Relaxed surfaces of BaLa2Ni3Sn6 (Cmcm)

Miller indices refer to the conventional cell with roughly a = 4.6 Å, b = 55.4 Å, c = 4.6 Å. A slab's termination, or an adsorbate's site, needn't be the most stable one. Unless it was free, the lattice is the bulk crystal's, which may come from another functional.

A (010) slab (4 Ba, 8 La, 12 Ni and 24 Sn atoms), relaxed in r2SCAN with the first 25 atoms held:
48
Lattice="6.4953 0 0 -0.0215 6.4952 0 0 0 43.5361" pbc="T T F"
Ba 5.664 5.683 6.758
Ni 5.675 2.436 8.257
Ni 2.417 5.683 8.257
Sn 0.84 0.843 9.287
Sn 4.019 0.85 9.264
Sn 0.836 4.022 9.264
Sn 4.015 4.028 9.287
Ni 2.428 2.436 10.565
Ni 5.665 5.683 10.565
La 5.675 2.436 11.873
La 2.417 5.683 11.873
Sn 2.428 2.436 13.033
Sn 5.665 5.683 13.033
Sn 0.809 0.812 14.747
Sn 4.046 4.06 14.747
La 4.057 0.812 15.876
La 0.798 4.06 15.876
Ni 0.809 0.812 17.226
Ni 4.046 4.06 17.226
Sn 2.428 2.436 18.399
Sn 5.675 2.436 18.42
Sn 2.417 5.683 18.42
Sn 5.665 5.683 18.399
Ni 4.057 0.812 19.594
Ni 0.798 4.06 19.594
La 0.809 0.811 20.933
La 4.047 4.06 20.933
Sn 4.057 0.812 22.07
Sn 0.799 4.059 22.071
Sn 5.673 2.433 23.787
Sn 2.419 5.686 23.787
La 2.422 2.441 24.94
La 5.67 5.678 24.939
Ni 5.672 2.432 26.254
Ni 2.421 5.687 26.254
Sn 0.809 0.812 27.502
Sn 4.057 0.812 27.477
Sn 0.798 4.06 27.472
Sn 4.046 4.06 27.502
Ni 2.431 2.432 28.761
Ni 5.661 5.687 28.761
Ba 5.686 2.446 30.157
Ba 2.407 5.673 30.157
Sn 2.431 2.433 31.389
Sn 5.662 5.686 31.389
Sn 0.809 0.812 33.123
Sn 4.046 4.059 33.123
Ba 4.057 0.812 34.348

A (010) slab with H added as an adsorbate (4 Ba, 1 H, 8 La, 12 Ni and 24 Sn atoms), relaxed in r2SCAN with the first 23 atoms held:
49
Lattice="6.4953 0 0 -0.0215 6.4952 0 0 0 43.5361" pbc="T T F"
Ba 4.057 0.812 6.679
Sn 0.809 0.812 7.904
Sn 4.046 4.06 7.904
Sn 2.428 2.436 9.638
Sn 5.665 5.683 9.638
Ba 5.675 2.436 10.867
Ba 2.417 5.683 10.867
Ni 2.428 2.436 12.267
Ni 5.665 5.683 12.267
Sn 0.809 0.812 13.527
Sn 4.046 4.06 13.527
Sn 4.057 0.812 13.554
Sn 0.798 4.06 13.554
Ni 5.675 2.436 14.781
Ni 2.417 5.683 14.781
La 2.428 2.436 16.09
La 5.665 5.683 16.09
Sn 5.675 2.436 17.25
Sn 2.417 5.683 17.25
Sn 4.057 0.812 18.964
Sn 0.798 4.06 18.964
La 0.809 0.812 20.092
La 4.046 4.06 20.092
Ni 4.051 0.814 21.443
Ni 0.803 4.06 21.441
Sn 2.426 2.437 22.641
Sn 5.677 2.436 22.612
Sn 2.417 5.683 22.618
Sn 5.664 5.684 22.632
Ni 0.805 0.81 23.812
Ni 4.051 4.06 23.812
La 4.051 0.82 25.156
La 0.798 4.06 25.157
Sn 0.788 0.804 26.289
Sn 4.041 4.089 26.29
Sn 2.454 2.399 27.958
Sn 5.687 5.662 28.06
La 5.69 2.429 29.194
La 2.43 5.635 29.152
Ni 2.428 2.463 30.405
Ni 5.662 5.709 30.54
Sn 0.866 0.855 31.703
Sn 4.003 0.871 31.732
Sn 0.802 3.976 31.781
Sn 4.059 3.98 31.752
Ni 2.424 5.655 32.705
Ni 5.686 2.354 32.947
Ba 5.666 5.763 34.318
H 5.7 1.998 34.46

A (010) slab with H added as an adsorbate (4 Ba, 1 H, 8 La, 12 Ni and 24 Sn atoms), relaxed in r2SCAN with the first 25 atoms held:
49
Lattice="6.4953 0 0 -0.0215 6.4952 0 0 0 43.5361" pbc="T T F"
Ba 5.664 5.683 6.758
Ni 5.675 2.436 8.257
Ni 2.417 5.683 8.257
Sn 0.84 0.843 9.287
Sn 4.019 0.85 9.264
Sn 0.836 4.022 9.264
Sn 4.015 4.028 9.287
Ni 2.428 2.436 10.565
Ni 5.665 5.683 10.565
La 5.675 2.436 11.873
La 2.417 5.683 11.873
Sn 2.428 2.436 13.033
Sn 5.665 5.683 13.033
Sn 0.809 0.812 14.747
Sn 4.046 4.06 14.747
La 4.057 0.812 15.876
La 0.798 4.06 15.876
Ni 0.809 0.812 17.226
Ni 4.046 4.06 17.226
Sn 2.428 2.436 18.399
Sn 5.675 2.436 18.42
Sn 2.417 5.683 18.42
Sn 5.665 5.683 18.399
Ni 4.057 0.812 19.594
Ni 0.798 4.06 19.594
La 0.805 0.816 20.934
La 4.042 4.063 20.934
Sn 4.057 0.808 22.07
Sn 0.798 4.061 22.072
Sn 5.64 2.468 23.78
Sn 2.393 5.709 23.789
La 2.4 2.458 24.955
La 5.643 5.709 24.955
Ni 5.647 2.451 26.245
Ni 2.402 5.719 26.258
Sn 0.784 0.842 27.516
Sn 4.035 0.846 27.493
Sn 0.77 4.082 27.457
Sn 4.026 4.08 27.502
Ni 5.638 5.714 28.741
Ni 2.402 2.464 28.753
Ba 5.689 2.553 30.22
Ba 2.36 5.627 30.163
Sn 5.552 5.859 31.348
Sn 2.483 2.315 31.366
Sn 0.78 0.805 33.122
H 5.413 2.8 33.108
Sn 4.034 4.081 33.161
Ba 4.063 0.879 34.298

A (010) slab with CO added as an adsorbate (4 Ba, 1 C, 8 La, 12 Ni, 1 O and 24 Sn atoms), relaxed in r2SCAN with the first 23 atoms held:
50
Lattice="6.4953 0 0 -0.0215 6.4952 0 0 0 43.5361" pbc="T T F"
Ba 4.057 0.812 6.679
Sn 0.809 0.812 7.904
Sn 4.046 4.06 7.904
Sn 2.428 2.436 9.638
Sn 5.665 5.683 9.638
Ba 5.675 2.436 10.867
Ba 2.417 5.683 10.867
Ni 2.428 2.436 12.267
Ni 5.665 5.683 12.267
Sn 0.809 0.812 13.527
Sn 4.046 4.06 13.527
Sn 4.057 0.812 13.554
Sn 0.798 4.06 13.554
Ni 5.675 2.436 14.781
Ni 2.417 5.683 14.781
La 2.428 2.436 16.09
La 5.665 5.683 16.09
Sn 5.675 2.436 17.25
Sn 2.417 5.683 17.25
Sn 4.057 0.812 18.964
Sn 0.798 4.06 18.964
La 0.809 0.812 20.092
La 4.046 4.06 20.092
Ni 4.052 0.814 21.441
Ni 0.8 4.061 21.441
Sn 2.425 2.437 22.639
Sn 5.676 2.435 22.611
Sn 2.417 5.683 22.614
Sn 5.663 5.685 22.634
Ni 0.807 0.81 23.81
Ni 4.049 4.06 23.807
La 4.051 0.818 25.153
La 0.797 4.06 25.153
Sn 0.793 0.807 26.287
Sn 4.05 4.076 26.285
Sn 2.429 2.435 27.965
Sn 5.663 5.684 28.038
La 5.673 2.44 29.187
La 2.415 5.682 29.203
Ni 2.422 2.452 30.416
Ni 5.66 5.678 30.515
Sn 0.809 0.878 31.732
Sn 4.044 0.889 31.765
Sn 0.8 3.996 31.79
Sn 4.047 3.997 31.76
Ni 2.418 5.692 32.674
Ni 5.677 2.444 33.084
Ba 5.657 5.738 34.38
C 5.688 2.714 34.778
O 5.685 3.233 35.848

A (010) slab (4 Ba, 8 La, 12 Ni and 24 Sn atoms), relaxed in r2SCAN with the first 23 atoms held:
48
Lattice="6.4953 0 0 -0.0215 6.4952 0 0 0 43.5361" pbc="T T F"
Ba 4.057 0.812 6.679
Sn 0.809 0.812 7.904
Sn 4.046 4.06 7.904
Sn 2.428 2.436 9.638
Sn 5.665 5.683 9.638
Ba 5.675 2.436 10.867
Ba 2.417 5.683 10.867
Ni 2.428 2.436 12.267
Ni 5.665 5.683 12.267
Sn 0.809 0.812 13.527
Sn 4.046 4.06 13.527
Sn 4.057 0.812 13.554
Sn 0.798 4.06 13.554
Ni 5.675 2.436 14.781
Ni 2.417 5.683 14.781
La 2.428 2.436 16.09
La 5.665 5.683 16.09
Sn 5.675 2.436 17.25
Sn 2.417 5.683 17.25
Sn 4.057 0.812 18.964
Sn 0.798 4.06 18.964
La 0.809 0.812 20.092
La 4.046 4.06 20.092
Ni 4.054 0.814 21.44
Ni 0.801 4.056 21.44
Sn 2.428 2.435 22.637
Sn 5.675 2.436 22.613
Sn 2.416 5.683 22.613
Sn 5.664 5.683 22.627
Ni 0.806 0.807 23.806
Ni 4.048 4.065 23.807
La 4.053 0.817 25.153
La 0.803 4.052 25.153
Sn 0.795 0.793 26.283
Sn 4.062 4.073 26.284
Sn 2.424 2.438 27.95
Sn 5.661 5.684 28.07
La 5.673 2.436 29.13
La 2.414 5.685 29.133
Ni 2.426 2.435 30.396
Ni 5.662 5.683 30.559
Sn 0.857 0.864 31.733
Sn 3.995 4.008 31.729
Sn 3.997 0.871 31.76
Sn 0.854 4 31.757
Ni 5.673 2.437 32.761
Ni 2.415 5.683 32.754
Ba 5.663 5.679 34.241
